Relaxed surfaces of Ba4Sb2Te (I-42d)

Miller indices refer to the conventional cell with roughly a = 10.5 Å, c = 10.5 Å. A slab's termination, or an adsorbate's site, needn't be the most stable one. Unless it was free, the lattice is the bulk crystal's, which may come from another functional.

A (100) slab (16 Ba, 8 Sb and 4 Te atoms), relaxed in r2SCAN:
28
Lattice="10.5307 0 0 0 10.5047 0 0 0 26.3307" pbc="T T F"
Te 10.134 0.135 7.903
Ba 6.997 0.986 8.701
Ba 9.267 7.386 8.706
Sb 7.83 4.224 9.434
Ba 0.563 3.183 9.574
Ba 4.534 4.62 10.018
Sb 1.573 6.527 10.441
Sb 3.907 1.347 10.512
Ba 0.838 9.953 10.986
Ba 4.46 8.588 11.6
Sb 7.893 9.214 11.625
Ba 8.597 5.913 12.405
Ba 7.121 2.044 12.475
Te 10.529 2.595 13.002
Te 5.263 5.283 13.328
Ba 3.332 1.966 13.926
Ba 1.856 5.834 13.856
Sb 2.628 9.17 14.705
Ba 9.725 9.795 14.731
Ba 6.103 8.43 15.345
Sb 9.172 6.531 15.819
Sb 6.838 1.351 15.89
Ba 9.799 3.258 16.313
Ba 5.829 4.695 16.757
Sb 2.565 3.654 16.896
Ba 4.002 0.492 17.625
Ba 1.732 6.892 17.63
Te 4.868 7.743 18.428

A (100) slab (16 Ba, 8 Sb and 4 Te atoms), relaxed in r2SCAN with the first 11 atoms held:
28
Lattice="10.5307 0 0 0 10.5047 0 0 0 25.8202" pbc="T T F"
Te 0 0 11.294
Te 5.265 7.879 11.294
Ba 7.136 0.621 12.061
Ba 8.66 7.258 12.061
Sb 7.898 3.939 12.655
Ba 0.766 3.247 13.165
Ba 4.499 4.631 13.165
Sb 3.905 1.313 13.927
Sb 1.36 6.565 13.927
Ba 4.499 8.499 14.689
Ba 0.766 9.884 14.689
Ba 6.039 8.507 8.109
Ba 9.757 9.876 8.109
Sb 6.942 1.172 8.571
Sb 8.854 6.707 8.571
Ba 9.786 3.473 9.461
Ba 6.01 4.406 9.461
Sb 2.633 3.939 10.035
Ba 3.395 0.741 10.654
Ba 1.87 7.138 10.654
Sb 7.898 9.192 14.833
Ba 7.253 1.917 15.79
Ba 8.544 5.962 15.79
Te 10.463 3.119 16.608
Te 5.333 4.76 16.608
Ba 3.058 1.892 17.237
Ba 2.207 5.986 17.237
Sb 2.633 9.192 17.487

A (211) slab (24 Ba, 12 Sb and 6 Te atoms), relaxed in r2SCAN with the first 16 atoms held:
42
Lattice="9.1124 0 0 -0.0301 14.8743 0 0 0 28.6315" pbc="T T F"
Ba 1.877 5.495 12.137
Ba 6.35 7.554 12.197
Ba 3.545 13.913 12.821
Ba 8.101 13.91 12.816
Te 1.529 1.876 13.327
Sb 6.092 11.141 13.309
Ba 7.879 3.835 14.341
Ba 3.395 9.213 14.287
Sb 4.534 5.627 14.419
Te 0 7.456 14.401
Sb 6.063 0.949 14.902
Sb 1.535 12.105 14.974
Ba 3.405 2.861 16.156
Ba 7.951 10.295 16.158
Ba 4.904 12.938 16.434
Ba 0.296 0.123 16.495
Ba 3.607 0.494 8.16
Ba 5.124 6.207 8.733
Ba 0.607 6.509 8.683
Te 7.311 8.935 8.947
Sb 2.793 3.702 8.965
Ba 0.135 1.752 10.048
Ba 4.86 11.194 10.008
Sb 1.663 13.367 10.025
Te 6.081 14.774 10.199
Sb 3.022 8.279 10.584
Sb 7.615 4.702 10.769
Ba 0.367 10.422 11.301
Ba 4.883 2.819 11.775
Ba 6.506 6.6 16.997
Ba 2.099 6.597 17.441
Te 4.429 9.465 17.651
Sb 0.03 3.665 17.864
Ba 6.36 1.483 18.51
Ba 1.593 11.486 18.595
Sb 7.614 13.049 18.698
Te 3.093 14.818 18.682
Sb 8.836 8.42 19.228
Sb 4.679 4.574 19.258
Ba 2.202 2.664 20.228
Ba 6.404 10.41 20.193
Ba 7.721 5.477 20.409

A (112) slab (24 Ba, 12 Sb and 6 Te atoms), relaxed in r2SCAN with the first 18 atoms held:
42
Lattice="9.1124 0 0 0 14.8927 0 0 0 28.286" pbc="T T F"
Ba 7.849 5.582 11.802
Ba 3.293 13.034 11.802
Ba 0.338 0.781 12.192
Ba 4.894 2.942 12.192
Ba 2.016 9.305 12.702
Ba 6.572 9.311 12.702
Sb 4.504 6.547 13.314
Sb 9.061 12.069 13.314
Ba 1.847 4.504 14.342
Ba 6.403 14.112 14.342
Sb 3.034 0.9 14.351
Sb 7.59 2.824 14.351
Te 9.082 7.446 14.906
Te 4.526 11.17 14.906
Ba 6.32 5.588 16.094
Ba 1.764 13.028 16.094
Ba 3.365 8.228 16.484
Ba 7.921 10.388 16.484
Ba 6.653 7.772 8.126
Ba 2.097 10.844 8.126
Ba 3.594 1.723 8.636
Ba 8.15 2 8.636
Sb 5.819 4.513 8.878
Sb 1.263 14.103 8.878
Sb 0.154 8.592 9.898
Sb 4.71 10.024 9.898
Ba 3.236 6.566 10.099
Ba 7.792 12.05 10.099
Te 5.999 0.092 10.517
Te 1.443 3.631 10.517
Ba 5.006 1.775 17.379
Ba 0.45 1.948 17.379
Sb 2.877 4.782 17.574
Sb 7.433 13.833 17.574
Sb 6.119 8.413 18.554
Sb 1.562 10.203 18.554
Ba 0.138 6.898 18.692
Ba 4.694 11.718 18.692
Te 7.344 3.929 19.1
Te 2.788 14.687 19.1
Ba 4.8 5.799 20.081
Ba 0.244 12.817 20.081

A (321) slab (32 Ba, 16 Sb and 8 Te atoms), relaxed in r2SCAN with the first 27 atoms held:
56
Lattice="9.1124 0 0 -3.0876 22.7155 0 0 0 28.6492" pbc="T T F"
Sb 3.006 6.508 12.121
Ba 4.822 9.448 12.115
Ba 4.924 0.842 12.307
Sb 1.477 11.193 12.531
Sb 3.034 16.818 12.484
Ba 0.487 19.631 12.529
Ba 5.044 19.629 12.523
Te 6.055 12.992 12.859
Ba 1.877 3.385 13.079
Ba 0.338 14.739 13.08
Ba 6.35 5.395 13.528
Te -1.559 22.322 13.563
Ba 0.348 8.148 13.713
Sb -1.522 17.448 14.302
Ba 7.879 1.339 14.929
Sb 2.976 21.113 14.935
Ba 4.894 15.448 15.121
Sb 4.534 3.083 15.345
Sb 6.092 8.708 15.298
Ba -1.011 11.52 15.337
Ba 3.545 11.522 15.343
Te 0 4.882 15.673
Ba 3.395 6.629 15.894
Ba 1.847 17.991 15.893
Ba 6.32 20.001 16.342
Te 1.499 14.212 16.377
Ba 3.405 0.038 16.527
Ba 0.482 22.03 8.283
Ba 1.523 17.655 9.348
Sb 0.085 14.602 9.513
Sb 2.795 2.319 9.654
Sb -1.446 19.597 9.675
Ba 5.1 4.845 9.881
Ba 0.616 5.206 9.916
Te 3.009 21.005 10.103
Ba 0.131 0.181 10.369
Ba -0.934 11.512 10.353
Te 7.366 7.736 10.549
Ba 3.127 13.629 10.827
Ba 6.607 16.455 10.898
Sb 7.609 2.996 11.5
Sb 1.498 9.327 16.947
Ba 8.005 7.347 17.705
Sb 5.863 12.927 17.688
Ba -1.412 16.04 17.765
Sb 0.022 0.611 18.073
Sb 4.581 17.632 18.065
Ba 6.548 3.128 18.313
Ba 2.373 3.344 18.306
Te 0.006 19.405 18.426
Ba 4.526 9.611 18.485
Ba 3.241 21.024 18.691
Te 4.96 6.182 19.039
Ba 3.448 14.692 19.058
Sb 4.42 1.017 19.751
Ba -1.211 21.843 20.411

A (213) slab (32 Ba, 16 Sb and 8 Te atoms), relaxed in r2SCAN with the first 27 atoms held:
56
Lattice="9.1124 0 0 -3.0274 22.7477 0 0 0 28.5609" pbc="T T F"
Te 1.499 2.037 12.117
Ba 3.375 5.032 12.118
Ba 0.265 19.079 12.231
Sb 0.007 6.681 12.445
Ba -1.011 15.246 12.412
Ba 3.545 15.252 12.413
Sb 1.477 12.422 12.492
Sb 4.563 8.57 12.808
Ba -1.181 10.223 13.116
Ba -2.69 21.597 13.112
Ba 4.894 0.972 13.52
Sb 6.033 17.846 13.534
Ba 7.849 3.638 13.635
Te 6.055 13.006 14.225
Te 1.499 16.662 14.927
Ba 3.375 19.657 14.928
Ba 3.293 10.956 15.041
Ba 2.016 7.124 15.222
Ba 6.572 7.13 15.223
Sb 4.504 4.3 15.302
Sb 0.007 21.306 15.255
Sb 7.59 0.448 15.618
Ba 1.847 2.1 15.926
Ba 0.338 13.475 15.922
Sb -0.052 9.723 16.344
Ba 4.894 15.597 16.33
Ba -1.263 18.263 16.445
Ba -1.017 17.602 8.315
Ba 0.157 13.354 9.338
Te -1.331 10.139 9.48
Sb 6.158 14.974 9.619
Sb -1.803 20.724 9.644
Ba 3.594 0.485 9.83
Ba 8.169 0.8 9.89
Sb 1.495 16.604 10.108
Ba 6.645 6.925 10.346
Ba 4.677 18.368 10.325
Sb 5.83 3.199 10.582
Ba 1.717 9.164 10.937
Ba 5.1 11.909 10.888
Te 3.009 21.264 11.408
Te -0.096 4.902 16.856
Ba 6.373 2.8 17.696
Te 4.308 8.452 17.719
Ba 6.273 11.674 17.781
Sb 3.13 13.174 17.947
Sb 4.482 18.833 18.106
Ba -2.289 21.707 18.145
Ba 1.956 21.522 18.176
Sb -1.466 14.951 18.357
Ba 2.938 5 18.465
Ba 1.692 16.453 18.686
Sb 3.295 1.692 18.98
Ba 1.829 10.334 18.98
Te -0.18 19.288 19.666
Ba 6.391 17.285 20.337

A (001) slab (32 Ba, 16 Sb and 8 Te atoms), relaxed in r2SCAN with the first 18 atoms held:
56
Lattice="10.5307 0 0 0 21.0615 0 0 0 26.3047" pbc="T T F"
Sb 1.36 2.633 11.839
Sb 9.17 7.898 11.839
Sb 1.36 13.163 11.839
Sb 9.17 18.429 11.839
Ba 8.66 4.499 12.531
Ba 1.871 6.031 12.531
Ba 8.66 15.03 12.531
Ba 1.871 16.562 12.531
Te 5.265 5.265 13.152
Te 5.265 15.796 13.152
Ba 4.499 1.871 13.773
Ba 6.031 8.66 13.773
Ba 4.499 12.402 13.773
Ba 6.031 19.191 13.773
Sb 7.898 1.36 14.465
Sb 2.633 9.17 14.465
Sb 7.898 11.891 14.465
Sb 2.633 19.701 14.465
Te 0 0 8.172
Ba 0.455 3.234 8.612
Ba 10.076 17.828 8.612
Ba 9.859 6.994 8.696
Ba 0.672 14.067 8.696
Sb 7.798 4.349 9.184
Sb 2.569 6.376 9.177
Sb 7.962 14.685 9.177
Sb 2.733 16.713 9.184
Ba 4.535 3.33 9.931
Ba 5.996 17.731 9.931
Ba 5.835 7.122 9.992
Ba 4.696 13.94 9.992
Te 5.265 0 10.701
Te 5.265 10.531 10.754
Ba 8.606 0.696 11.028
Ba 1.924 20.366 11.028
Ba 1.981 9.712 11.173
Ba 8.55 11.349 11.173
Ba 9.735 8.541 15.113
Ba 0.796 12.52 15.113
Ba 0.708 1.908 15.304
Ba 9.823 19.153 15.304
Te 0.034 5.318 15.585
Te 10.497 15.743 15.585
Ba 7.214 4.496 16.347
Ba 3.42 5.812 16.337
Ba 7.11 15.249 16.337
Ba 3.316 16.565 16.347
Sb 4.375 2.709 17.14
Sb 6.362 7.982 17.127
Sb 4.169 13.079 17.127
Sb 6.156 18.352 17.14
Ba 3.495 9.823 17.604
Ba 7.036 11.239 17.604
Ba 7.248 0.445 17.709
Ba 3.283 20.617 17.709
Te 0 0 18.128

A (301) slab (32 Ba, 16 Sb and 8 Te atoms), relaxed in r2SCAN with the first 24 atoms held:
56
Lattice="10.5307 0 0 -5.2654 16.6135 0 0 0 28.1938" pbc="T T F"
Sb -1.36 8.73 11.554
Ba 3.394 13.647 11.879
Sb 2.633 0.855 12.845
Te 0 13.301 12.803
Ba 6.031 7.137 12.89
Ba 9.765 1.673 13.109
Ba 1.871 9.978 13.105
Sb 6.626 3.749 13.219
Ba -0.766 5.824 13.329
Ba -3.394 14.132 13.333
Ba 6.031 0.36 13.548
Sb 2.633 6.643 13.593
Te 5.265 10.81 13.635
Ba -1.871 10.464 14.559
Sb 3.905 15.38 14.884
Ba 3.394 3.684 15.209
Te 0 3.338 16.132
Sb 7.898 7.505 16.174
Ba 0.766 13.788 16.219
Ba 1.871 0.015 16.435
Ba 4.499 8.323 16.439
Sb 1.36 10.399 16.548
Ba 7.136 4.169 16.662
Ba 4.499 12.475 16.658
Ba 3.882 13.801 8.095
Sb 4.001 2.018 8.448
Ba -1.992 6.842 8.931
Ba 1.026 0.754 9.52
Te 5.341 6.708 9.491
Sb 2.573 10.961 9.546
Ba 7.011 2.988 9.652
Sb -3.694 13.618 9.73
Ba -0.668 15.808 9.948
Ba -0.705 11.669 9.955
Te -0.07 4.366 10.11
Ba 2.041 7.477 10.136
Sb 2.862 16.439 10.13
Ba 5.827 10.316 10.263
Ba 3.441 3.804 11.209
Te 5.298 0.812 16.927
Ba 0.746 6.956 17.003
Sb -2.616 13.294 17.041
Sb 3.811 5.476 18.209
Ba 8.654 0.479 18.305
Ba -1.792 10.158 18.393
Sb 2.406 13.864 19.403
Te 5.494 10.194 19.451
Ba -0.835 15.141 19.486
Ba 0.512 3.888 19.699
Ba 4.525 2.654 19.824
Ba 6.919 6.693 19.826
Sb 1.597 0.479 19.89
Ba 2.17 10.394 19.881
Sb 7.765 3.4 19.979
Ba 5.675 13.808 20.193
Te -0.226 7.771 20.263

A (310) slab (32 Ba, 16 Sb and 8 Te atoms), relaxed in r2SCAN with the first 22 atoms held:
56
Lattice="10.5047 0 0 -5.2523 16.6506 0 0 0 28.2656" pbc="T T F"
Te 0 3.33 11.582
Ba 5.873 8.19 11.934
Sb -1.313 7.867 12.845
Sb 1.313 12.058 12.789
Ba 3.247 1.797 12.901
Ba 7.258 4.649 13.115
Ba 4.631 12.968 13.112
Te -2.626 14.986 13.247
Ba 9.884 0.352 13.382
Ba 2.005 8.672 13.38
Sb 3.939 5.453 13.65
Ba -2.005 11.523 13.594
Sb 6.565 1.263 13.705
Ba 0.621 5.13 14.56
Te 5.252 9.99 14.912
Ba 0.621 14.85 15.264
Sb 1.313 2.067 16.119
Ba -2.005 8.458 16.231
Sb 3.939 14.527 16.175
Ba 4.631 2.978 16.442
Ba 2.005 11.309 16.445
Te 7.879 4.995 16.577
Ba 5.4 8.473 8.104
Te -0.084 13.187 8.448
Ba 0.591 1.461 8.837
Sb 6.627 5.626 9.44
Ba 3.036 12.277 9.512
Sb 3.753 1.19 9.55
Te 2.321 8.243 9.592
Ba -3.108 14.395 9.75
Ba -0.651 6.259 10.029
Ba 7.033 2.033 10.09
Ba -0.631 10.401 10.148
Sb 6.346 11.068 10.14
Sb 4.026 15.603 10.158
Ba 3.435 4.82 10.278
Ba 0.6 15.162 11.201
Ba 4.69 6.982 16.713
Ba -3.259 15.34 16.735
Sb -1.344 12.068 16.906
Ba 8.503 1.495 16.986
Sb 1.314 7.936 17.072
Te 5.312 0.061 18.15
Ba 5.862 11.776 18.328
Ba 0.537 4.702 18.487
Sb 6.779 8.462 19.332
Sb 3.786 4.723 19.398
Ba -0.548 9.766 19.464
Ba -0.504 13.871 19.743
Ba 3.639 15.343 19.821
Ba 2.222 1.383 19.96
Ba 7.065 4.903 20.02
Te 2.382 11.63 19.975
Sb -3.667 14.59 20.122
Sb 9.351 2.222 20.179
Ba 3.558 8.125 20.212
